Relaxed structures from a DFT study of Al(CH3CH(CH2)CH3)(Me-amd) adsorbed on Al/Co-terminated CoAl(110)

They can include metastable forms and reference structures, such as a clean host or a free molecule. Learned potentials proposed many of the starting structures, and made any amorphous part.

A slab (Al57C8Co56H18N2), relaxed in rev-vdW-DF2 with the first 56 atoms held:
141
Lattice="13.9062 0 0 -4.6354 11.472 0 0 0 25" pbc="T T F"
Al 0 0 6
Al 6.953 0 6
Co 4.635 0.819 6
Co 11.589 0.819 6
Al 2.318 1.639 6
Al 9.271 1.639 6
Co 0 2.458 6
Co 6.953 2.458 6
Al 4.635 3.278 6
Al 11.589 3.278 6
Co 2.318 4.097 6
Co 9.271 4.097 6
Al 0 4.917 6
Al 6.953 4.917 6
Co -2.318 5.736 6
Co 4.635 5.736 6
Al 2.318 6.555 6
Al 9.271 6.555 6
Co 0 7.375 6
Co 6.953 7.375 6
Al -2.318 8.194 6
Al 4.635 8.194 6
Co 2.318 9.014 6
Co 9.271 9.014 6
Al 0 9.833 6
Al 6.953 9.833 6
Co -2.318 10.653 6
Co 4.635 10.653 6
Al 3.477 0 8.007
Al 10.43 0 8.007
Co 1.159 0.819 8.007
Co 8.112 0.819 8.007
Al 5.794 1.639 8.007
Al 12.747 1.639 8.007
Co 3.477 2.458 8.007
Co 10.43 2.458 8.007
Al 1.159 3.278 8.007
Al 8.112 3.278 8.007
Co -1.159 4.097 8.007
Co 5.794 4.097 8.007
Al 3.477 4.917 8.007
Al 10.43 4.917 8.007
Co 1.159 5.736 8.007
Co 8.112 5.736 8.007
Al -1.159 6.555 8.007
Al 5.794 6.555 8.007
Co 3.477 7.375 8.007
Co 10.43 7.375 8.007
Al 1.159 8.194 8.007
Al 8.112 8.194 8.007
Co -1.159 9.014 8.007
Co 5.794 9.014 8.007
Al -3.477 9.833 8.007
Al 3.477 9.833 8.007
Co 1.159 10.653 8.007
Co 8.112 10.653 8.007
Al -0.001 0.001 10.021
Co 4.64 0.832 10.007
Co 11.592 0.822 9.996
Al 2.296 1.622 9.976
Al 9.279 1.641 9.999
Co -0.001 2.459 9.998
Al 11.591 3.28 10.018
Co 2.316 4.089 9.967
Co 9.272 4.105 9.987
Al 0 4.918 10.01
Co -2.318 5.736 9.994
Co 4.649 5.721 10.016
Al 2.311 6.556 10.007
Al 9.276 6.56 10.009
Co -0.005 7.376 9.991
Co 6.96 7.375 9.985
Al -2.319 8.193 10.019
Al 4.635 8.199 10.01
Co 2.319 9.007 9.985
Co 9.271 9.016 9.994
Al -0.004 9.831 9.999
Al 6.956 9.836 10.014
Co 4.642 10.649 9.987
Co -2.32 10.651 9.998
Al 2.318 11.465 10.012
Co 6.927 2.47 10.065
Al 4.656 3.287 10.062
Al 6.949 4.914 10.057
Co 1.163 0.83 11.943
Co 8.155 0.806 11.902
Co 3.413 2.429 11.889
Co 10.432 2.454 11.939
Co -1.144 4.102 11.938
Co 1.142 5.743 11.932
Co 8.148 5.772 11.944
Co 3.478 7.364 11.928
Co 10.424 7.373 11.942
Co -1.149 9.019 11.936
Co 5.796 9.025 11.937
Co 1.15 10.606 11.908
Co 8.114 10.658 11.941
Al 8.144 3.282 12.049
Al 3.416 4.908 12.035
Al 3.486 0.003 12.117
Al 10.442 -0.001 12.138
Al 12.75 1.647 12.135
Al 1.167 3.292 12.138
Al 10.451 4.912 12.131
Al -1.165 6.564 12.136
Al 5.811 6.599 12.055
Al 1.162 8.18 12.137
Al 8.117 8.216 12.134
Al -3.469 9.834 12.127
Al 3.476 9.825 12.118
Al 5.8 1.553 12.246
Co 5.802 4.123 12.245
Al 3.934 2.683 14.134
N 5.837 2.033 14.175
C 6.305 3.424 14.156
N 5.175 4.252 14.177
H 1.44 1.154 14.558
H 4.246 6.046 14.744
H 8.361 3.122 14.786
H 7.83 4.815 14.807
H 6.025 6.124 14.8
H 5.93 0.133 15.032
H 7.491 0.973 15.028
C 7.508 3.783 14.995
C 5.154 5.473 14.984
H -1.167 11.279 15.113
C 6.407 1.115 15.172
C 1.844 1.199 15.599
C 2.756 2.433 15.709
H -2.638 10.491 15.715
H 2.141 3.352 15.771
C -2.002 11.383 15.829
H 7.257 3.678 16.067
H 5.13 5.204 16.055
H 6.216 1.454 16.205
H 0.039 2.18 16.332
H -0.021 0.401 16.41
C 0.635 1.277 16.535
H 3.336 2.387 16.651
H -1.57 11.368 16.845
H 0.959 1.315 17.588

A slab (Al57C8Co56H18N2), relaxed in rev-vdW-DF2 with the first 56 atoms held:
141
Lattice="13.9062 0 0 -4.6354 11.472 0 0 0 25" pbc="T T F"
Al 0 0 6
Al 6.953 0 6
Co 4.635 0.819 6
Co 11.589 0.819 6
Al 2.318 1.639 6
Al 9.271 1.639 6
Co 0 2.458 6
Co 6.953 2.458 6
Al 4.635 3.278 6
Al 11.589 3.278 6
Co 2.318 4.097 6
Co 9.271 4.097 6
Al 0 4.917 6
Al 6.953 4.917 6
Co -2.318 5.736 6
Co 4.635 5.736 6
Al 2.318 6.555 6
Al 9.271 6.555 6
Co 0 7.375 6
Co 6.953 7.375 6
Al -2.318 8.194 6
Al 4.635 8.194 6
Co 2.318 9.014 6
Co 9.271 9.014 6
Al 0 9.833 6
Al 6.953 9.833 6
Co -2.318 10.653 6
Co 4.635 10.653 6
Al 3.477 0 8.007
Al 10.43 0 8.007
Co 1.159 0.819 8.007
Co 8.112 0.819 8.007
Al 5.794 1.639 8.007
Al 12.747 1.639 8.007
Co 3.477 2.458 8.007
Co 10.43 2.458 8.007
Al 1.159 3.278 8.007
Al 8.112 3.278 8.007
Co -1.159 4.097 8.007
Co 5.794 4.097 8.007
Al 3.477 4.917 8.007
Al 10.43 4.917 8.007
Co 1.159 5.736 8.007
Co 8.112 5.736 8.007
Al -1.159 6.555 8.007
Al 5.794 6.555 8.007
Co 3.477 7.375 8.007
Co 10.43 7.375 8.007
Al 1.159 8.194 8.007
Al 8.112 8.194 8.007
Co -1.159 9.014 8.007
Co 5.794 9.014 8.007
Al -3.477 9.833 8.007
Al 3.477 9.833 8.007
Co 1.159 10.653 8.007
Co 8.112 10.653 8.007
Al 6.954 -0.001 10.02
Co 4.641 0.817 9.989
Co 11.584 0.823 9.989
Al 2.324 1.637 10.01
Al 9.268 1.637 10.012
Co -0.01 2.473 10.01
Co 6.954 2.459 9.993
Al 4.637 3.278 10.006
Co 2.317 4.102 9.98
Co 9.269 4.094 9.988
Al 6.949 4.915 10.018
Co -2.308 5.723 10.007
Co 4.632 5.736 9.997
Al 2.325 6.56 10.004
Al 9.266 6.558 10.014
Co 0.006 7.37 9.981
Co 6.951 7.373 9.997
Al -2.317 8.201 10.012
Al 4.635 8.194 10.019
Co 2.318 9.014 9.995
Co 9.269 9.013 9.996
Al 0 9.834 10.01
Al 6.952 9.832 10.017
Co -2.32 10.656 9.99
Co 4.637 10.651 9.994
Al 9.268 11.468 10.011
Al 11.595 3.283 10.057
Al -0.013 4.907 10.051
Co 1.15 0.82 11.925
Co 8.118 0.823 11.942
Co 10.397 2.443 11.944
Co 3.504 2.46 11.923
Co 5.771 4.093 11.941
Co 8.1 5.739 11.94
Co 3.466 7.377 11.94
Co 10.434 7.378 11.934
Co -1.158 9.039 11.932
Co 5.794 9.01 11.942
Co 1.15 10.642 11.94
Co 8.113 10.646 11.943
Co 1.163 5.742 11.95
Al 3.472 0.012 12.125
Al 5.802 1.628 12.133
Al 12.737 1.615 12.071
Al 1.209 3.272 12.07
Al 8.089 3.282 12.132
Al 3.453 4.918 12.14
Al 10.399 4.925 12.06
Al 5.784 6.55 12.131
Al -1.147 6.607 12.063
Al 1.147 8.186 12.134
Al 8.113 8.193 12.136
Al -3.475 9.837 12.136
Al 3.471 9.837 12.128
Al 5.793 11.46 12.132
Co -1.163 4.106 12.171
Al 0.593 5.227 14.163
N -1.102 4.155 14.363
H 11.186 5.455 14.676
H 2.418 7.604 14.726
H 10.747 3.735 14.811
C -0.372 3.131 14.942
N 0.921 3.364 14.853
H 2.916 2.766 14.971
C 11.536 4.475 15.032
H 1.76 1.427 15.107
H 11.884 1.8 15.297
H 3.324 5.375 15.311
H -0.406 1.052 15.444
C 1.94 2.478 15.386
H 0.011 7.29 15.537
C 12.915 1.963 15.635
C 0.799 6.521 15.657
C 2.177 7.194 15.732
H 11.673 4.543 16.125
C 3.269 6.177 16.069
H 4.263 6.65 16.113
H 1.435 9.118 16.44
H 1.985 2.558 16.486
H 0.587 6.003 16.614
H 12.904 2.13 16.726
C 2.195 8.37 16.712
H 3.177 8.871 16.72
H 3.072 5.702 17.045
H 1.98 8.026 17.738

A slab (Al57C8Co56H18N2), relaxed in rev-vdW-DF2 with the first 56 atoms held:
141
Lattice="13.9062 0 0 -4.6354 11.472 0 0 0 25" pbc="T T F"
Al 0 0 6
Al 6.953 0 6
Co 4.635 0.819 6
Co 11.589 0.819 6
Al 2.318 1.639 6
Al 9.271 1.639 6
Co 0 2.458 6
Co 6.953 2.458 6
Al 4.635 3.278 6
Al 11.589 3.278 6
Co 2.318 4.097 6
Co 9.271 4.097 6
Al 0 4.917 6
Al 6.953 4.917 6
Co -2.318 5.736 6
Co 4.635 5.736 6
Al 2.318 6.555 6
Al 9.271 6.555 6
Co 0 7.375 6
Co 6.953 7.375 6
Al -2.318 8.194 6
Al 4.635 8.194 6
Co 2.318 9.014 6
Co 9.271 9.014 6
Al 0 9.833 6
Al 6.953 9.833 6
Co -2.318 10.653 6
Co 4.635 10.653 6
Al 3.477 0 8.007
Al 10.43 0 8.007
Co 1.159 0.819 8.007
Co 8.112 0.819 8.007
Al 5.794 1.639 8.007
Al 12.747 1.639 8.007
Co 3.477 2.458 8.007
Co 10.43 2.458 8.007
Al 1.159 3.278 8.007
Al 8.112 3.278 8.007
Co -1.159 4.097 8.007
Co 5.794 4.097 8.007
Al 3.477 4.917 8.007
Al 10.43 4.917 8.007
Co 1.159 5.736 8.007
Co 8.112 5.736 8.007
Al -1.159 6.555 8.007
Al 5.794 6.555 8.007
Co 3.477 7.375 8.007
Co 10.43 7.375 8.007
Al 1.159 8.194 8.007
Al 8.112 8.194 8.007
Co -1.159 9.014 8.007
Co 5.794 9.014 8.007
Al -3.477 9.833 8.007
Al 3.477 9.833 8.007
Co 1.159 10.653 8.007
Co 8.112 10.653 8.007
Co 4.625 0.812 10.01
Co 11.594 0.814 9.996
Al 2.301 1.633 10.002
Al 9.282 1.638 10.004
Co -0.002 2.454 9.998
Co 6.97 2.462 9.97
Al 4.652 3.295 9.996
Al 11.589 3.273 10.02
Co 2.321 4.093 9.986
Co 9.271 4.095 9.994
Al -0.001 4.911 10.008
Al 6.95 4.916 10.03
Co 4.64 5.74 9.996
Co 11.585 5.731 9.992
Al 9.265 6.55 10.014
Al 2.317 6.554 10.011
Co -0.01 7.38 9.991
Co 6.952 7.373 9.997
Al -2.328 8.19 10.016
Al 4.637 8.196 10.012
Co 2.308 9.033 10.005
Co 9.268 9.009 9.992
Al 0.001 9.843 10.031
Al 6.952 9.83 10.018
Co -2.298 10.656 10.03
Co 4.635 10.652 9.992
Al -4.631 11.468 10.016
Al 2.314 11.463 10.036
Co 1.166 0.808 11.946
Co 8.158 0.834 11.926
Co 10.424 2.442 11.94
Co 3.485 2.477 11.896
Co -1.141 4.086 11.94
Co 1.146 5.712 11.93
Co 3.499 7.373 11.935
Co 10.409 7.353 11.938
Co -1.155 8.978 11.935
Co 5.787 9 11.941
Co 8.117 10.649 11.942
Al 5.854 1.647 11.969
Co 5.773 4.077 11.991
Co 8.112 5.733 11.95
Al 12.751 1.635 12.135
Al 1.183 3.265 12.136
Al 8.111 3.291 12.133
Al 3.46 4.933 12.093
Al 10.435 4.896 12.131
Al -1.169 6.528 12.108
Al 1.195 8.128 12.063
Al 8.103 8.192 12.13
Al -3.485 9.828 12.093
Al 3.481 9.838 12.12
Co 1.124 10.579 12.06
Al 5.81 11.455 12.136
Al 5.798 6.536 12.156
Al 3.493 0.12 12.284
H -1.309 9.241 13.822
N 0.017 10.926 13.835
Al 4.304 2.775 14.002
C -0.543 9.726 14.488
C 5.586 0.115 14.624
N 5.575 1.437 14.717
H 0.201 8.962 14.751
H 1.533 3.625 14.897
H 7.64 1.884 15.014
H 1.997 9.752 15.104
H 2.206 1.265 15.281
H 6.506 3.185 15.423
H -1.113 10.015 15.391
C 1.925 10.788 15.448
H 2.928 11.23 15.387
C 6.655 2.096 15.466
H 3.711 4.782 15.486
C 3.572 3.692 15.611
C 2.081 3.382 15.832
C 1.861 1.895 16.121
H 0.796 1.665 16.281
H 6.661 1.789 16.523
H 4.141 3.407 16.518
H 1.624 10.795 16.51
H 1.598 5.321 16.704
C 1.475 4.252 16.937
H 2.416 1.591 17.026
H 0.399 4.051 17.062
H 1.973 4.057 17.902

A slab (Al57C8Co56H18N2), relaxed in rev-vdW-DF2 with the first 56 atoms held:
141
Lattice="13.9062 0 0 -4.6354 11.472 0 0 0 25" pbc="T T F"
Al 0 0 6
Al 6.953 0 6
Co 4.635 0.819 6
Co 11.589 0.819 6
Al 2.318 1.639 6
Al 9.271 1.639 6
Co 0 2.458 6
Co 6.953 2.458 6
Al 4.635 3.278 6
Al 11.589 3.278 6
Co 2.318 4.097 6
Co 9.271 4.097 6
Al 0 4.917 6
Al 6.953 4.917 6
Co -2.318 5.736 6
Co 4.635 5.736 6
Al 2.318 6.555 6
Al 9.271 6.555 6
Co 0 7.375 6
Co 6.953 7.375 6
Al -2.318 8.194 6
Al 4.635 8.194 6
Co 2.318 9.014 6
Co 9.271 9.014 6
Al 0 9.833 6
Al 6.953 9.833 6
Co -2.318 10.653 6
Co 4.635 10.653 6
Al 3.477 0 8.007
Al 10.43 0 8.007
Co 1.159 0.819 8.007
Co 8.112 0.819 8.007
Al 5.794 1.639 8.007
Al 12.747 1.639 8.007
Co 3.477 2.458 8.007
Co 10.43 2.458 8.007
Al 1.159 3.278 8.007
Al 8.112 3.278 8.007
Co -1.159 4.097 8.007
Co 5.794 4.097 8.007
Al 3.477 4.917 8.007
Al 10.43 4.917 8.007
Co 1.159 5.736 8.007
Co 8.112 5.736 8.007
Al -1.159 6.555 8.007
Al 5.794 6.555 8.007
Co 3.477 7.375 8.007
Co 10.43 7.375 8.007
Al 1.159 8.194 8.007
Al 8.112 8.194 8.007
Co -1.159 9.014 8.007
Co 5.794 9.014 8.007
Al -3.477 9.833 8.007
Al 3.477 9.833 8.007
Co 1.159 10.653 8.007
Co 8.112 10.653 8.007
Al 0.001 0 10.012
Al 6.96 0.006 10.003
Co 4.628 0.808 10.007
Co 11.59 0.82 9.996
Al 2.319 1.641 10.013
Al 9.274 1.64 10.018
Co -0.001 2.46 9.992
Co 6.955 2.458 9.995
Al 4.635 3.276 10.008
Al 11.589 3.278 10.018
Co 2.314 4.103 9.989
Co 9.272 4.098 9.995
Al 0 4.918 10.017
Al 6.953 4.916 10.019
Co -2.318 5.737 9.995
Co 4.637 5.733 9.994
Al 2.319 6.556 10.015
Al 9.27 6.555 10.017
Co -0.001 7.373 9.991
Co 6.953 7.374 9.996
Al -2.32 8.196 10.013
Al 4.635 8.192 10.014
Co 2.317 9.016 9.986
Co 9.267 9.012 9.993
Al -0.008 9.831 10.01
Al 6.952 9.833 10.017
Co -2.307 10.662 10.014
Co 4.637 10.653 9.995
Co 1.171 0.82 11.928
Co 8.115 0.819 11.938
Co 3.477 2.461 11.92
Co 10.432 2.458 11.943
Co -1.157 4.098 11.942
Co 5.788 4.081 11.941
Co 1.16 5.745 11.943
Co 8.114 5.737 11.942
Co 3.479 7.373 11.94
Co 10.43 7.377 11.94
Co -1.164 9.018 11.929
Co 5.785 9.011 11.939
Co 1.165 10.642 11.937
Co 8.111 10.654 11.939
Al 5.782 1.614 12.107
Al 12.756 1.638 12.129
Al 1.163 3.281 12.122
Al 8.11 3.278 12.119
Al 3.475 4.913 12.131
Al 10.432 4.918 12.13
Al 5.794 6.545 12.133
Al -1.158 6.559 12.13
Al 1.16 8.205 12.103
Al 8.108 8.196 12.133
Al -3.48 9.837 12.099
Al 3.46 9.835 12.111
Al 5.796 11.469 12.132
Al 3.494 0.019 12.368
Al 0.896 10.664 14.27
H 3.009 8.376 14.516
N -0.96 11.386 14.631
H -2.346 9.834 14.822
H -3.072 11.447 15.002
N 5.542 1.009 15.085
H 6.123 3.058 15.094
C 4.229 1.041 15.194
H 7.437 1.864 15.209
H 3.748 10.657 15.233
C -2.178 10.84 15.234
H 2.398 2.119 15.481
C 6.41 2.085 15.529
H 0.642 8.441 15.457
H 3.881 3.111 15.591
C 2.797 8.709 15.56
C 1.368 9.265 15.605
C 3.438 2.134 15.831
H 4.855 9.406 15.836
C 3.824 9.787 15.91
H 2.266 6.678 16.148
H -2.074 10.75 16.328
H 3.993 7.067 16.369
C 2.97 7.472 16.445
H 6.397 2.171 16.628
H 1.165 9.673 16.616
H 3.443 2.024 16.929
H 3.665 10.152 16.939
H 2.778 7.719 17.502
